Relaxed structures from a DFT study of B at the coincidence interface of Mo(110) with N-terminated TiN(111)

They can include metastable forms and reference structures, such as a clean host or a free molecule. Learned potentials proposed many of the starting structures, and made any amorphous part.

A slab (BMo82N52Ti39), relaxed in r2SCAN with the first 40 atoms held:
174
Lattice="7.2762 2.5725 0 -1.819 12.8626 0 0 0 32.88" pbc="T T F"
Ti 1.447 0.794 12.41
Ti 2.827 3.326 12.444
Ti 5.783 3.336 12.438
Ti 1.125 11.125 12.406
Ti 4.052 11.103 12.439
Ti 2.544 13.684 12.387
Ti 5.472 13.695 12.376
Ti -0.108 3.313 12.483
Ti 4.223 5.902 12.506
Ti -0.28 8.522 12.495
Ti 5.615 8.504 12.55
Ti 1.272 5.947 12.568
Ti 2.655 8.497 12.605
N 1.364 2.379 13.618
N 4.292 2.438 13.577
N 1.12 12.862 13.637
N 5.439 15.36 13.578
N 2.763 4.922 13.72
N 5.657 4.893 13.733
N -0.326 10.363 13.742
N 4.077 12.933 13.737
N -0.099 4.889 13.768
N 4.308 7.502 13.803
N 2.532 10.395 13.789
N 5.403 10.395 13.829
N 1.118 7.726 13.937
Mo 1.327 3.854 15.044
Mo 4.039 3.883 15.068
Mo 5.771 6.43 15.09
Mo 2.882 6.502 15.072
Mo 1.113 11.383 15.127
Mo 5.624 13.909 15.115
Mo 2.06 1.147 15.241
Mo 6.667 3.719 15.226
Mo -0.511 8.806 15.199
Mo 3.935 11.397 15.161
Mo 2.918 13.994 15.183
Mo 0.17 6.25 15.302
Mo 4.79 8.903 15.285
Mo 2.164 9.014 15.379
N 1.363 2.516 6.519
N 4.303 2.508 6.507
N 5.698 5.094 6.539
N -0.303 10.194 6.533
N 1.09 12.778 6.503
N 4.032 12.771 6.515
N 5.425 15.36 6.5
N -0.176 5.085 6.577
N 2.76 5.092 6.558
N 1.231 7.635 6.588
N 4.165 7.645 6.587
N 2.635 10.193 6.556
N 5.572 10.198 6.574
Ti -0.105 1.63 7.283
Ti 2.834 1.625 7.274
Ti 1.299 4.21 7.331
Ti 4.235 4.208 7.304
Ti -0.384 11.911 7.28
Ti 2.557 11.912 7.298
Ti 5.498 11.915 7.322
Ti 3.953 14.485 7.274
Ti -0.235 6.782 7.385
Ti 2.702 6.784 7.379
Ti 5.639 6.787 7.36
Ti 1.163 9.346 7.351
Ti 4.104 9.35 7.372
N 1.432 0.797 8.807
N 2.82 3.378 8.849
N 5.766 3.375 8.823
N 1.159 11.055 8.845
N 2.554 13.647 8.806
N 5.497 13.635 8.82
N -0.118 3.372 8.877
N 1.287 5.934 8.917
N 4.218 5.938 8.902
N -0.246 8.485 8.899
N 2.691 8.492 8.92
N 5.625 8.498 8.921
N 4.093 11.053 8.874
Ti 1.372 2.464 9.946
Ti 5.439 15.339 9.95
Ti 4.321 2.474 9.951
Ti 5.706 5.049 9.969
Ti 2.761 5.055 10.002
Ti -0.303 10.201 9.984
Ti 2.642 10.196 10.017
Ti 5.591 10.205 10.05
Ti 1.105 12.769 9.954
Ti 4.034 12.773 9.964
Ti -0.167 5.067 10.06
Ti 1.248 7.634 10.095
Ti 4.177 7.643 10.088
N -0.066 1.634 11.197
N 2.874 1.641 11.173
N 4.272 4.203 11.226
N -0.345 11.934 11.176
N 2.589 11.936 11.207
N 5.526 11.936 11.243
N 3.993 14.505 11.169
N 1.328 4.204 11.273
N -0.211 6.778 11.333
N 2.729 6.773 11.338
N 5.67 6.769 11.3
N 1.194 9.359 11.295
N 4.12 9.353 11.33
Mo 2.985 2.507 17.344
Mo 5.73 2.49 17.344
Mo 0.265 2.507 17.381
Mo 2.101 5.07 17.387
Mo 4.812 5.085 17.393
Mo -0.627 12.757 17.381
Mo 2.087 12.765 17.409
Mo 4.812 12.763 17.42
Mo -0.643 5.044 17.469
Mo 1.177 7.623 17.494
Mo 3.911 7.614 17.479
Mo 0.252 10.209 17.452
Mo 2.994 10.229 17.515
Mo 5.719 10.213 17.483
Mo 2.075 1.202 19.642
Mo 1.205 3.761 19.641
Mo 3.931 3.765 19.628
Mo 6.644 3.766 19.64
Mo 3.872 11.497 19.649
Mo 2.973 14.068 19.644
Mo 0.278 6.336 19.673
Mo 3.009 6.336 19.668
Mo 5.748 6.332 19.655
Mo -0.66 8.924 19.673
Mo 2.075 8.923 19.691
Mo 4.82 8.912 19.687
Mo -1.578 11.507 19.653
Mo 1.134 11.506 19.664
Mo 4.788 12.774 21.84
Mo 0.275 2.477 21.877
Mo 2.993 2.489 21.88
Mo 5.729 2.482 21.915
Mo -0.627 5.057 21.879
Mo 2.105 5.058 21.875
Mo 4.821 5.051 21.875
Mo 1.178 7.642 21.882
Mo 3.919 7.635 21.874
Mo 0.263 10.227 21.887
Mo 2.993 10.212 21.866
Mo 5.729 10.218 21.874
Mo 2.06 12.807 21.875
Mo -0.681 12.743 21.956
B 5.313 13.742 23.781
Mo 2.129 1.263 24.106
Mo 1.163 3.791 24.109
Mo 3.933 3.769 24.145
Mo 0.259 6.385 24.11
Mo 2.989 6.364 24.103
Mo 5.717 6.364 24.116
Mo 2.103 8.935 24.106
Mo 4.831 8.942 24.113
Mo -0.639 9.027 24.125
Mo 1.227 11.519 24.122
Mo 3.917 11.515 24.066
Mo 3.031 14.07 24.147
Mo 6.663 3.783 24.152
Mo -1.066 12.241 25.415
Mo 4.813 12.73 26.081
Mo 2.954 2.491 26.158
Mo 0.29 2.568 26.15
Mo -0.601 5.107 26.234
Mo 2.112 5.115 26.22
Mo 4.793 5.143 26.197
Mo 1.187 7.658 26.246
Mo 3.927 7.667 26.24
Mo 5.7 10.237 26.241
Mo 2.063 12.762 26.154
Mo 0.393 10.15 26.294
Mo 3.01 10.21 26.256

A slab (Mo82N52Ti39), relaxed in r2SCAN with the first 40 atoms held:
173
Lattice="7.2762 2.5725 0 -1.819 12.8626 0 0 0 32.88" pbc="T T F"
Ti 1.447 0.794 12.41
Ti 2.827 3.326 12.444
Ti 5.783 3.336 12.438
Ti 1.125 11.125 12.406
Ti 4.052 11.103 12.439
Ti 2.544 13.684 12.387
Ti 5.472 13.695 12.376
Ti -0.108 3.313 12.483
Ti 4.223 5.902 12.506
Ti -0.28 8.522 12.495
Ti 5.615 8.504 12.55
Ti 1.272 5.947 12.568
Ti 2.655 8.497 12.605
N 1.364 2.379 13.618
N 4.292 2.438 13.577
N 1.12 12.862 13.637
N 5.439 15.36 13.578
N 2.763 4.922 13.72
N 5.657 4.893 13.733
N -0.326 10.363 13.742
N 4.077 12.933 13.737
N -0.099 4.889 13.768
N 4.308 7.502 13.803
N 2.532 10.395 13.789
N 5.403 10.395 13.829
N 1.118 7.726 13.937
Mo 1.327 3.854 15.044
Mo 4.039 3.883 15.068
Mo 5.771 6.43 15.09
Mo 2.882 6.502 15.072
Mo 1.113 11.383 15.127
Mo 5.624 13.909 15.115
Mo 2.06 1.147 15.241
Mo 6.667 3.719 15.226
Mo -0.511 8.806 15.199
Mo 3.935 11.397 15.161
Mo 2.918 13.994 15.183
Mo 0.17 6.25 15.302
Mo 4.79 8.903 15.285
Mo 2.164 9.014 15.379
N 1.363 2.516 6.519
N 4.303 2.508 6.507
N 5.698 5.094 6.538
N -0.303 10.194 6.533
N 1.09 12.778 6.503
N 4.032 12.771 6.515
N 5.425 15.36 6.5
N -0.176 5.085 6.577
N 2.76 5.092 6.558
N 1.231 7.635 6.588
N 4.165 7.645 6.587
N 2.636 10.193 6.555
N 5.572 10.198 6.574
Ti -0.105 1.63 7.283
Ti 2.834 1.625 7.273
Ti 1.299 4.21 7.331
Ti 4.235 4.208 7.304
Ti -0.384 11.911 7.28
Ti 2.557 11.912 7.297
Ti 5.499 11.915 7.321
Ti 3.953 14.485 7.274
Ti -0.235 6.782 7.385
Ti 2.702 6.784 7.379
Ti 5.639 6.787 7.36
Ti 1.163 9.346 7.35
Ti 4.104 9.35 7.372
N 1.432 0.797 8.807
N 2.82 3.378 8.849
N 5.766 3.375 8.823
N 1.159 11.055 8.845
N 2.554 13.647 8.806
N 5.497 13.635 8.82
N -0.118 3.372 8.877
N 1.287 5.933 8.917
N 4.218 5.938 8.902
N -0.246 8.485 8.899
N 2.691 8.492 8.92
N 5.624 8.498 8.921
N 4.093 11.053 8.874
Ti 1.372 2.464 9.946
Ti 5.439 15.339 9.95
Ti 4.321 2.474 9.95
Ti 5.705 5.049 9.968
Ti 2.76 5.055 10.002
Ti -0.304 10.202 9.984
Ti 2.642 10.196 10.017
Ti 5.591 10.205 10.05
Ti 1.105 12.769 9.954
Ti 4.034 12.773 9.965
Ti -0.167 5.067 10.06
Ti 1.248 7.635 10.095
Ti 4.177 7.643 10.088
N -0.066 1.634 11.197
N 2.874 1.641 11.173
N 4.272 4.203 11.226
N -0.345 11.934 11.176
N 2.589 11.936 11.207
N 5.526 11.935 11.243
N 3.993 14.505 11.169
N 1.328 4.204 11.272
N -0.211 6.778 11.333
N 2.729 6.773 11.337
N 5.67 6.769 11.3
N 1.194 9.359 11.295
N 4.12 9.353 11.33
Mo 2.983 2.505 17.343
Mo 5.729 2.488 17.342
Mo 0.262 2.51 17.375
Mo 2.098 5.07 17.386
Mo 4.807 5.088 17.386
Mo -0.625 12.757 17.379
Mo 2.09 12.763 17.408
Mo 4.813 12.761 17.421
Mo -0.647 5.045 17.468
Mo 1.177 7.624 17.496
Mo 3.91 7.615 17.48
Mo 0.253 10.209 17.455
Mo 2.999 10.23 17.518
Mo 5.719 10.214 17.486
Mo 2.08 1.202 19.636
Mo 1.204 3.761 19.639
Mo 3.924 3.768 19.616
Mo 6.639 3.769 19.626
Mo 0.273 6.335 19.673
Mo 3.006 6.334 19.665
Mo 5.745 6.327 19.655
Mo -0.662 8.925 19.681
Mo 2.077 8.92 19.69
Mo 4.816 8.912 19.691
Mo -1.582 11.502 19.652
Mo 1.139 11.502 19.657
Mo 3.877 11.503 19.671
Mo 2.974 14.069 19.65
Mo 0.261 2.467 21.884
Mo 2.986 2.478 21.893
Mo 5.716 2.496 21.892
Mo -0.636 5.047 21.876
Mo 2.095 5.043 21.868
Mo 4.814 5.042 21.87
Mo 1.174 7.628 21.876
Mo 3.909 7.624 21.871
Mo 0.259 10.221 21.887
Mo 2.983 10.215 21.884
Mo 5.72 10.209 21.881
Mo -0.654 12.778 21.894
Mo 2.08 12.798 21.895
Mo 4.81 12.799 21.896
Mo 2.064 1.198 24.147
Mo 3.911 3.739 24.137
Mo 1.156 3.771 24.114
Mo 6.642 3.762 24.127
Mo 0.262 6.345 24.112
Mo 2.979 6.342 24.102
Mo 5.705 6.336 24.113
Mo -0.629 8.921 24.117
Mo 2.098 8.912 24.107
Mo 4.817 8.91 24.113
Mo -1.575 11.503 24.133
Mo 1.157 11.522 24.143
Mo 3.916 11.489 24.118
Mo 3.008 14.066 24.15
Mo 2.963 2.497 26.151
Mo 0.282 2.601 26.17
Mo -0.601 5.058 26.242
Mo 2.112 5.105 26.235
Mo 4.78 5.148 26.204
Mo 0.296 10.111 26.208
Mo 2.962 10.155 26.236
Mo 5.678 10.198 26.24
Mo 4.79 12.656 26.171
Mo 2.106 12.761 26.155
Mo 1.164 7.63 26.252
Mo 3.916 7.627 26.253

A slab (BMo83N52Ti39), relaxed in r2SCAN with the first 40 atoms held:
175
Lattice="7.2762 2.5725 0 -1.819 12.8626 0 0 0 32.88" pbc="T T F"
Ti 1.447 0.794 12.41
Ti 2.827 3.326 12.444
Ti 5.783 3.336 12.438
Ti 1.125 11.125 12.406
Ti 4.052 11.103 12.439
Ti 2.544 13.684 12.387
Ti 5.472 13.695 12.376
Ti -0.108 3.313 12.483
Ti 4.223 5.902 12.506
Ti -0.28 8.522 12.495
Ti 5.615 8.504 12.55
Ti 1.272 5.947 12.568
Ti 2.655 8.497 12.605
N 1.364 2.379 13.618
N 4.292 2.438 13.577
N 1.12 12.862 13.637
N 5.439 15.36 13.578
N 2.763 4.922 13.72
N 5.657 4.893 13.733
N -0.326 10.363 13.742
N 4.077 12.933 13.737
N -0.099 4.889 13.768
N 4.308 7.502 13.803
N 2.532 10.395 13.789
N 5.403 10.395 13.829
N 1.118 7.726 13.937
Mo 1.327 3.854 15.044
Mo 4.039 3.883 15.068
Mo 5.771 6.43 15.09
Mo 2.882 6.502 15.072
Mo 1.113 11.383 15.127
Mo 5.624 13.909 15.115
Mo 2.06 1.147 15.241
Mo 6.667 3.719 15.226
Mo -0.511 8.806 15.199
Mo 3.935 11.397 15.161
Mo 2.918 13.994 15.183
Mo 0.17 6.25 15.302
Mo 4.79 8.903 15.285
Mo 2.164 9.014 15.379
N 1.363 2.516 6.519
N 4.303 2.508 6.507
N 5.698 5.094 6.538
N -0.303 10.194 6.533
N 1.09 12.778 6.503
N 4.032 12.771 6.515
N 5.425 15.36 6.5
N -0.176 5.085 6.577
N 2.76 5.092 6.558
N 1.231 7.635 6.587
N 4.165 7.645 6.587
N 2.636 10.193 6.555
N 5.572 10.198 6.574
Ti -0.105 1.63 7.283
Ti 2.834 1.625 7.273
Ti 1.299 4.21 7.331
Ti 4.235 4.208 7.304
Ti 1.163 9.346 7.35
Ti -0.384 11.911 7.28
Ti 2.557 11.912 7.297
Ti 5.498 11.915 7.321
Ti 3.953 14.485 7.273
Ti -0.235 6.782 7.384
Ti 2.702 6.784 7.378
Ti 5.639 6.787 7.36
Ti 4.104 9.35 7.372
N 1.432 0.797 8.807
N 2.82 3.378 8.849
N 5.766 3.375 8.822
N 1.159 11.055 8.845
N 2.554 13.647 8.806
N 5.497 13.635 8.82
N -0.118 3.372 8.877
N 1.287 5.933 8.917
N 4.218 5.938 8.901
N -0.246 8.485 8.899
N 2.691 8.492 8.92
N 5.625 8.498 8.921
N 4.093 11.053 8.873
Ti 1.372 2.464 9.945
Ti 5.439 15.339 9.95
Ti 4.321 2.474 9.951
Ti 5.706 5.049 9.968
Ti 2.761 5.055 10.001
Ti -0.303 10.201 9.984
Ti 2.642 10.196 10.017
Ti 5.591 10.205 10.05
Ti 1.105 12.769 9.954
Ti 4.034 12.773 9.964
Ti -0.167 5.067 10.06
Ti 1.248 7.635 10.095
Ti 4.177 7.643 10.088
N -0.066 1.634 11.197
N 2.874 1.64 11.173
N 4.273 4.204 11.227
N -0.345 11.934 11.176
N 2.589 11.936 11.207
N 5.526 11.936 11.243
N 3.993 14.505 11.169
N 1.329 4.203 11.272
N -0.211 6.778 11.333
N 2.729 6.773 11.337
N 5.67 6.769 11.3
N 1.194 9.359 11.295
N 4.12 9.353 11.329
Mo 2.984 2.507 17.338
Mo 5.73 2.487 17.34
Mo 0.261 2.511 17.375
Mo 2.1 5.072 17.388
Mo 4.81 5.091 17.382
Mo -0.622 12.753 17.375
Mo 2.094 12.758 17.408
Mo 4.817 12.757 17.42
Mo -0.646 5.047 17.469
Mo 1.178 7.623 17.497
Mo 3.911 7.616 17.482
Mo 0.255 10.205 17.454
Mo 3 10.224 17.517
Mo 5.721 10.214 17.491
Mo 2.083 1.203 19.625
Mo 1.198 3.768 19.634
Mo 3.922 3.77 19.622
Mo 6.645 3.772 19.619
Mo -1.577 11.498 19.645
Mo 2.98 14.063 19.634
Mo 0.276 6.336 19.68
Mo 3.009 6.336 19.665
Mo 5.742 6.332 19.657
Mo -0.654 8.917 19.682
Mo 2.082 8.918 19.694
Mo 4.818 8.912 19.701
Mo 1.148 11.494 19.661
Mo 3.889 11.499 19.678
Mo 0.275 2.48 21.872
Mo 2.992 2.479 21.863
Mo 5.726 2.49 21.867
Mo -0.627 5.048 21.894
Mo 2.097 5.047 21.882
Mo 4.83 5.054 21.863
Mo 1.182 7.627 21.896
Mo 3.912 7.624 21.894
Mo 0.257 10.219 21.9
Mo 2.991 10.21 21.9
Mo 5.725 10.205 21.899
Mo -0.647 12.78 21.878
Mo 2.081 12.788 21.876
Mo 4.807 12.785 21.887
Mo 2.096 1.199 24.119
Mo 1.181 3.749 24.136
Mo 3.911 3.763 24.082
Mo 6.628 3.761 24.114
Mo 0.267 6.338 24.142
Mo 3.006 6.339 24.133
Mo 5.728 6.331 24.129
Mo -0.635 8.919 24.123
Mo 2.089 8.911 24.138
Mo 4.821 8.913 24.145
Mo 1.181 11.497 24.128
Mo 3.909 11.496 24.145
Mo 3.001 14.079 24.109
Mo -1.573 11.513 24.153
B 5.331 2.765 25.786
Mo 0.292 2.484 26.225
Mo 3.075 2.502 26.229
Mo 2.111 5.035 26.226
Mo 4.832 4.972 26.224
Mo 2.977 10.203 26.249
Mo 4.847 12.749 26.215
Mo -0.581 12.781 26.216
Mo 2.053 12.789 26.241
Mo -0.641 5.033 26.26
Mo 1.165 7.63 26.253
Mo 3.932 7.625 26.254
Mo 0.269 10.208 26.25
Mo 5.719 10.218 26.256

A slab (BMo83N52Ti39), relaxed in r2SCAN with the first 40 atoms held:
175
Lattice="7.2762 2.5725 0 -1.819 12.8626 0 0 0 32.88" pbc="T T F"
Ti 1.447 0.794 12.41
Ti 2.827 3.326 12.444
Ti 5.783 3.336 12.438
Ti 1.125 11.125 12.406
Ti 4.052 11.103 12.439
Ti 2.544 13.684 12.387
Ti 5.472 13.695 12.376
Ti -0.108 3.313 12.483
Ti 4.223 5.902 12.506
Ti -0.28 8.522 12.495
Ti 5.615 8.504 12.55
Ti 1.272 5.947 12.568
Ti 2.655 8.497 12.605
N 1.364 2.379 13.618
N 4.292 2.438 13.577
N 1.12 12.862 13.637
N 5.439 15.36 13.578
N 2.763 4.922 13.72
N 5.657 4.893 13.733
N -0.326 10.363 13.742
N 4.077 12.933 13.737
N -0.099 4.889 13.768
N 4.308 7.502 13.803
N 2.532 10.395 13.789
N 5.403 10.395 13.829
N 1.118 7.726 13.937
Mo 1.327 3.854 15.044
Mo 4.039 3.883 15.068
Mo 5.771 6.43 15.09
Mo 2.882 6.502 15.072
Mo 1.113 11.383 15.127
Mo 5.624 13.909 15.115
Mo 2.06 1.147 15.241
Mo 6.667 3.719 15.226
Mo -0.511 8.806 15.199
Mo 3.935 11.397 15.161
Mo 2.918 13.994 15.183
Mo 0.17 6.25 15.302
Mo 4.79 8.903 15.285
Mo 2.164 9.014 15.379
B -0.246 8.468 6.201
N 1.362 2.502 6.506
N 4.292 2.502 6.505
N 2.744 5.125 6.537
N 5.699 5.078 6.53
N 4.154 7.67 6.548
N 1.028 7.758 6.506
N -0.268 9.927 6.477
N 5.784 10.304 6.514
N 1.074 12.733 6.478
N 5.451 15.321 6.484
N -0.179 5.08 6.629
N 2.683 10.186 6.606
N 4.052 12.768 6.566
Ti -0.386 11.834 7.205
Ti -0.099 1.604 7.293
Ti 2.819 1.603 7.283
Ti 4.221 4.205 7.311
Ti 2.668 6.811 7.294
Ti 4.197 9.367 7.327
Ti 2.546 11.943 7.342
Ti 3.932 14.516 7.31
Ti 1.313 4.173 7.357
Ti 5.619 6.739 7.378
Ti -0.203 6.622 7.63
Ti 1.332 9.401 7.619
Ti 5.388 11.987 7.558
N 1.43 0.779 8.768
N 2.806 3.378 8.812
N 5.763 3.356 8.783
N 4.207 5.947 8.845
N 1.162 11.057 8.812
N 2.544 13.638 8.783
N 5.52 13.625 8.791
N -0.122 3.355 8.854
N 1.291 5.949 8.874
N 2.704 8.494 8.859
N 5.614 8.508 8.883
N 4.12 11.05 8.863
N -0.223 8.483 8.987
Ti 1.364 2.454 9.948
Ti 4.31 2.484 9.964
Ti 5.699 5.044 9.975
Ti 2.75 5.068 10.009
Ti 1.101 12.769 9.958
Ti 4.023 12.792 10.018
Ti 5.441 15.329 9.951
Ti -0.166 5.039 10.111
Ti 1.249 7.64 10.147
Ti 4.174 7.652 10.078
Ti -0.29 10.193 10.052
Ti 2.687 10.216 10.08
Ti 5.608 10.21 10.116
N -0.072 1.631 11.19
N 2.869 1.64 11.17
N 4.268 4.201 11.217
N -0.344 11.941 11.183
N 2.584 11.945 11.221
N 3.989 14.516 11.173
N 1.331 4.194 11.273
N -0.203 6.771 11.349
N 2.738 6.768 11.338
N 5.663 6.761 11.301
N 4.126 9.346 11.345
N 1.207 9.363 11.315
N 5.526 11.941 11.264
Mo 2.982 2.508 17.337
Mo 5.729 2.49 17.34
Mo 0.259 2.513 17.374
Mo 2.1 5.076 17.389
Mo 4.809 5.093 17.384
Mo -0.622 12.757 17.374
Mo 2.096 12.764 17.407
Mo 4.817 12.764 17.418
Mo -0.644 5.051 17.469
Mo 1.178 7.625 17.495
Mo 3.909 7.62 17.483
Mo 0.256 10.209 17.453
Mo 3.002 10.23 17.52
Mo 5.721 10.217 17.492
Mo 2.085 1.21 19.626
Mo 1.203 3.775 19.638
Mo 3.925 3.778 19.625
Mo 6.644 3.781 19.619
Mo 2.979 14.074 19.646
Mo 0.277 6.341 19.682
Mo 3.011 6.345 19.664
Mo 5.742 6.34 19.655
Mo -0.657 8.92 19.678
Mo 2.081 8.925 19.695
Mo 4.82 8.915 19.697
Mo -1.577 11.505 19.652
Mo 1.148 11.503 19.663
Mo 3.885 11.506 19.679
Mo 0.264 2.49 21.862
Mo 2.986 2.494 21.877
Mo 5.712 2.488 21.882
Mo -0.633 5.061 21.89
Mo 2.096 5.052 21.887
Mo 4.817 5.061 21.865
Mo 1.185 7.635 21.895
Mo 3.914 7.634 21.897
Mo 0.27 10.224 21.883
Mo 2.999 10.214 21.888
Mo 5.727 10.222 21.902
Mo -0.649 12.793 21.865
Mo 2.089 12.81 21.882
Mo 4.819 12.797 21.886
Mo 2.108 1.193 24.103
Mo 1.198 3.784 24.11
Mo 3.943 3.77 24.126
Mo 6.645 3.797 24.051
Mo 0.274 6.353 24.139
Mo 3.009 6.353 24.139
Mo 5.75 6.353 24.149
Mo -0.656 8.924 24.116
Mo 4.814 8.923 24.144
Mo -1.574 11.531 24.12
Mo 1.164 11.492 24.061
Mo 3.87 11.518 24.133
Mo 2.996 14.076 24.146
Mo 2.071 8.928 24.155
Mo 0.363 2.444 26.23
Mo 3.073 2.582 26.188
Mo 2.12 5.072 26.235
Mo 4.883 5.061 26.211
Mo 2.935 10.226 26.214
Mo 5.701 10.21 26.235
Mo 0.174 10.264 26.235
Mo 4.748 12.694 26.2
Mo -0.626 5.058 26.26
Mo 3.915 7.64 26.258
Mo 1.176 7.651 26.258
Mo 0.602 12.764 26.401
Mo 5.367 15.387 26.405

A slab (BMo83N52Ti39), relaxed in r2SCAN with the first 40 atoms held:
175
Lattice="7.2762 2.5725 0 -1.819 12.8626 0 0 0 32.88" pbc="T T F"
Ti 1.447 0.794 12.41
Ti 2.827 3.326 12.444
Ti 5.783 3.336 12.438
Ti 1.125 11.125 12.406
Ti 4.052 11.103 12.439
Ti 2.544 13.684 12.387
Ti 5.472 13.695 12.376
Ti -0.108 3.313 12.483
Ti 4.223 5.902 12.506
Ti -0.28 8.522 12.495
Ti 5.615 8.504 12.55
Ti 1.272 5.947 12.568
Ti 2.655 8.497 12.605
N 1.364 2.379 13.618
N 4.292 2.438 13.577
N 1.12 12.862 13.637
N 5.439 15.36 13.578
N 2.763 4.922 13.72
N 5.657 4.893 13.733
N -0.326 10.363 13.742
N 4.077 12.933 13.737
N -0.099 4.889 13.768
N 4.308 7.502 13.803
N 2.532 10.395 13.789
N 5.403 10.395 13.829
N 1.118 7.726 13.937
Mo 1.327 3.854 15.044
Mo 4.039 3.883 15.068
Mo 5.771 6.43 15.09
Mo 2.882 6.502 15.072
Mo 1.113 11.383 15.127
Mo 5.624 13.909 15.115
Mo 2.06 1.147 15.241
Mo 6.667 3.719 15.226
Mo -0.511 8.806 15.199
Mo 3.935 11.397 15.161
Mo 2.918 13.994 15.183
Mo 0.17 6.25 15.302
Mo 4.79 8.903 15.285
Mo 2.164 9.014 15.379
B 2.806 3.384 6.171
N 4.087 2.662 6.44
N 1.566 2.636 6.473
N 2.788 4.836 6.485
N -0.307 10.19 6.526
N 2.631 10.191 6.544
N 4.012 12.826 6.501
N 5.407 15.401 6.471
N -0.16 5.092 6.62
N 5.749 5.102 6.586
N 1.249 7.612 6.564
N 4.147 7.617 6.556
N 5.557 10.206 6.57
N 1.085 12.778 6.552
Ti 3.906 14.538 7.195
Ti -0.018 1.663 7.258
Ti 2.698 6.732 7.302
Ti -0.412 11.875 7.304
Ti 2.57 11.886 7.329
Ti 5.479 11.927 7.327
Ti -0.258 6.825 7.411
Ti 5.627 6.833 7.405
Ti 1.166 9.334 7.361
Ti 4.086 9.341 7.38
Ti 2.865 1.473 7.511
Ti 1.188 4.303 7.578
Ti 4.396 4.298 7.572
N 1.418 0.811 8.776
N 5.783 3.373 8.767
N 1.15 11.048 8.826
N 4.073 11.064 8.836
N 2.551 13.672 8.767
N 5.487 13.65 8.776
N -0.097 3.373 8.866
N 2.836 3.392 8.942
N 1.304 5.926 8.876
N 4.222 5.934 8.855
N -0.252 8.48 8.862
N 2.686 8.476 8.871
N 5.614 8.495 8.893
Ti 5.434 15.367 9.946
Ti 1.391 2.492 10.019
Ti 4.328 2.508 10.007
Ti 5.747 5.091 10.05
Ti -0.314 10.198 9.986
Ti 2.632 10.186 10.02
Ti 1.108 12.753 9.997
Ti 4.021 12.789 9.961
Ti -0.179 5.085 10.108
Ti 2.773 5.061 10.073
Ti 1.241 7.62 10.089
Ti 4.168 7.636 10.084
Ti 5.576 10.206 10.066
N -0.057 1.63 11.214
N 2.882 1.635 11.188
N 4.282 4.212 11.249
N -0.349 11.928 11.178
N 2.593 11.927 11.207
N 5.521 11.936 11.235
N 4.001 14.503 11.172
N 1.326 4.214 11.292
N -0.218 6.79 11.338
N 2.727 6.783 11.341
N 5.663 6.788 11.317
N 1.185 9.356 11.287
N 4.114 9.353 11.325
Mo 2.982 2.508 17.337
Mo 5.73 2.49 17.341
Mo 0.259 2.513 17.374
Mo 2.1 5.076 17.388
Mo 4.808 5.093 17.383
Mo -0.622 12.757 17.374
Mo 2.096 12.765 17.407
Mo 4.817 12.764 17.417
Mo -0.644 5.051 17.469
Mo 1.178 7.625 17.495
Mo 3.91 7.62 17.484
Mo 0.257 10.21 17.453
Mo 3.002 10.231 17.519
Mo 5.721 10.218 17.494
Mo 2.087 1.212 19.626
Mo 1.204 3.776 19.637
Mo 3.926 3.78 19.625
Mo 6.645 3.782 19.618
Mo 2.981 14.075 19.646
Mo 0.279 6.342 19.682
Mo 3.012 6.346 19.664
Mo 5.744 6.341 19.655
Mo -0.655 8.921 19.678
Mo 2.083 8.926 19.694
Mo 4.821 8.916 19.697
Mo -1.575 11.507 19.652
Mo 1.149 11.504 19.663
Mo 3.886 11.507 19.678
Mo 0.266 2.492 21.862
Mo 2.988 2.496 21.877
Mo 5.714 2.49 21.882
Mo -0.631 5.063 21.89
Mo 2.098 5.054 21.887
Mo 4.819 5.063 21.866
Mo 1.187 7.637 21.895
Mo 3.915 7.636 21.898
Mo 0.272 10.226 21.883
Mo 3 10.216 21.888
Mo 5.729 10.224 21.902
Mo -0.647 12.795 21.865
Mo 2.091 12.812 21.881
Mo 4.821 12.799 21.886
Mo 2.111 1.197 24.102
Mo 1.199 3.787 24.11
Mo 3.944 3.772 24.127
Mo 6.647 3.8 24.051
Mo 0.275 6.355 24.139
Mo 3.01 6.356 24.14
Mo 5.752 6.355 24.15
Mo -0.655 8.926 24.116
Mo 4.815 8.925 24.144
Mo -1.571 11.534 24.121
Mo 1.165 11.495 24.061
Mo 3.872 11.521 24.133
Mo 2.999 14.078 24.146
Mo 2.072 8.93 24.155
Mo 0.365 2.445 26.23
Mo 3.074 2.583 26.187
Mo 2.12 5.075 26.235
Mo 4.885 5.063 26.211
Mo 2.937 10.228 26.214
Mo 5.702 10.212 26.235
Mo 0.176 10.265 26.235
Mo 4.749 12.694 26.2
Mo -0.625 5.061 26.26
Mo 3.916 7.643 26.258
Mo 1.178 7.653 26.258
Mo 0.604 12.766 26.401
Mo 5.369 15.389 26.406
